Relaxed structures from a DFT study of P on Si's site next to interstitial C in SiC (P63mc); 4H polytype, on the Si site with 4 C at 1.89 to 1.90 Å

They can include metastable forms, forms that only their symmetry keeps from distorting, and reference structures, such as a clean host or a free molecule. Many lattices were held, and may come from another functional. Learned potentials proposed many of the starting structures, and made any amorphous part.

A supercell with the defect (81 C, 1 P and 79 Si atoms, charge -1), relaxed in r2SCAN:
161
Lattice="-6.1558 10.6622 0 7.6948 -2.6655 -10.0772 -12.3116 -5.3311 0" pbc="T T T"
Si -4.616 -2.656 -10.065
Si -6.142 -0.025 -10.066
Si -4.627 2.667 -10.075
Si 1.537 2.657 -10.076
Si -7.659 2.575 -10.014
Si 1.5 7.895 -10.014
C -3.078 -5.358 -8.275
C -6.155 -5.331 -8.192
C -7.693 -2.667 -8.188
C -4.614 -2.659 -8.18
C -1.539 -2.659 -8.187
C 1.538 -2.668 -8.193
C 4.612 -2.664 -8.187
C -9.225 0.002 -8.2
C -6.146 -0.005 -8.175
C -3.075 0.003 -8.184
C 0.001 0.001 -8.189
C 3.077 -0.001 -8.193
C -10.791 2.642 -8.155
C -7.675 2.645 -8.153
C -4.616 2.665 -8.184
C -1.541 2.663 -8.186
C 1.537 2.672 -8.187
C -6.161 5.333 -8.198
C -3.081 5.329 -8.188
C -0.018 5.331 -8.199
Si -4.596 -6.211 -7.591
Si -6.15 -3.555 -7.561
Si -3.079 -3.597 -7.605
Si -0.007 -3.556 -7.566
Si -7.692 -0.89 -7.555
Si -1.539 -0.89 -7.554
Si 1.539 -0.892 -7.566
Si 4.618 -0.883 -7.558
Si -3.077 1.777 -7.552
Si 0 1.774 -7.555
Si 3.079 1.775 -7.561
Si -4.626 4.445 -7.561
Si -1.543 4.439 -7.553
Si -7.72 4.452 -7.592
Si 1.536 4.469 -7.583
Si -3.081 7.107 -7.559
Si -4.607 -0.894 -7.546
Si -9.232 1.777 -7.55
Si -6.144 1.769 -7.534
Si -0.015 7.105 -7.542
C -7.711 -6.207 -5.655
C -9.244 -3.553 -5.666
C -3.083 -3.558 -5.686
C -6.164 -3.546 -5.666
C -7.697 -0.879 -5.66
C -4.609 -0.883 -5.651
C -1.53 -0.888 -5.651
C 1.539 -0.902 -5.669
C -10.772 -0.816 -5.722
C -12.325 1.795 -5.661
C -9.23 1.804 -5.666
C -3.069 1.779 -5.659
C 0.012 1.773 -5.658
C -4.617 4.443 -5.663
C -1.534 4.443 -5.66
C -10.783 4.454 -5.676
C -7.697 4.452 -5.678
C -6.157 7.106 -5.668
C -3.079 7.105 -5.662
C -6.147 1.778 -5.646
Si -1.548 -2.678 -5.052
Si -10.77 -2.582 -5.11
Si -9.241 5.333 -5.054
Si -6.165 -5.322 -5.041
Si -7.706 -2.66 -5.039
Si -4.616 -2.667 -5.049
Si -12.314 0.026 -5.031
Si -9.229 0.037 -5.04
Si -6.151 0.002 -5.029
Si -3.066 0.003 -5.029
Si 0.022 -0.011 -5.038
Si 3.051 0.001 -5.038
Si -10.778 2.685 -5.045
Si -7.689 2.685 -5.042
Si -4.607 2.666 -5.033
Si -1.523 2.666 -5.032
Si -6.16 5.329 -5.046
Si -3.073 5.326 -5.035
Si -4.619 7.983 -5.037
Si -1.545 8.006 -5.035
C -10.742 -2.198 -3.36
C -7.718 -2.658 -3.157
C -4.625 -2.664 -3.156
C -12.347 0.089 -3.154
C -9.183 0.125 -3.162
C -13.854 2.672 -3.153
C -10.778 2.697 -3.155
C -7.673 2.708 -3.153
C -1.506 2.657 -3.155
C -9.254 5.331 -3.158
C -6.157 5.329 -3.154
C -7.72 7.958 -3.16
C -9.279 -5.41 -3.126
C 0.028 -0.115 -3.131
C -6.143 0.008 -3.143
C -3.04 0 -3.141
C -4.6 2.665 -3.146
C -12.352 5.346 -3.146
C -3.071 5.321 -3.146
C -4.618 7.954 -3.144
Si -9.2 -1.647 -2.559
Si -7.75 -4.427 -2.497
Si -6.165 -1.777 -2.521
Si -3.081 -1.783 -2.522
Si -12.312 -1.705 -2.533
Si -13.856 0.913 -2.514
Si -10.774 0.922 -2.525
Si -7.666 0.945 -2.52
Si -4.592 0.885 -2.518
Si -1.479 0.89 -2.495
Si -15.379 3.486 -2.507
Si -3.052 3.542 -2.518
Si -12.321 3.567 -2.519
Si -9.235 3.563 -2.524
Si -6.14 3.563 -2.519
Si -10.794 6.222 -2.522
Si -7.712 6.195 -2.523
Si -4.614 6.19 -2.517
Si -6.182 8.784 -2.512
P -10.791 -4.775 -2.342
C -10.848 -3.153 -2.265
C -9.193 -1.712 -0.657
C -6.155 -1.781 -0.627
C -12.352 -1.709 -0.632
C -13.851 0.889 -0.619
C -10.772 0.902 -0.622
C -7.68 0.91 -0.625
C -4.607 0.885 -0.624
C -1.511 0.875 -0.608
C -15.366 3.496 -0.618
C -3.073 3.542 -0.625
C -12.314 3.556 -0.62
C -9.235 3.552 -0.625
C -6.149 3.554 -0.623
C -13.877 6.214 -0.609
C -10.781 6.217 -0.624
C -7.709 6.193 -0.627
C -4.615 6.197 -0.623
C -6.184 8.81 -0.622
C -9.238 8.879 -0.628
C -10.777 -4.734 -0.516
Si -10.777 -2.755 -0.381
Si -13.825 -2.654 -0.005
Si -7.718 -2.648 -0.011
Si -9.228 0.015 0.001
Si -6.155 0 -0.007
Si -3.071 -0.001 0
Si -10.772 2.666 0.001
Si -7.69 2.67 -0.001
Si -4.611 2.663 -0.004
Si -9.245 5.32 0.001
Si -3.069 5.319 -0.001
Si -10.779 7.996 -0.002
Si -7.72 7.962 -0.002
Si -4.613 7.969 -0.001
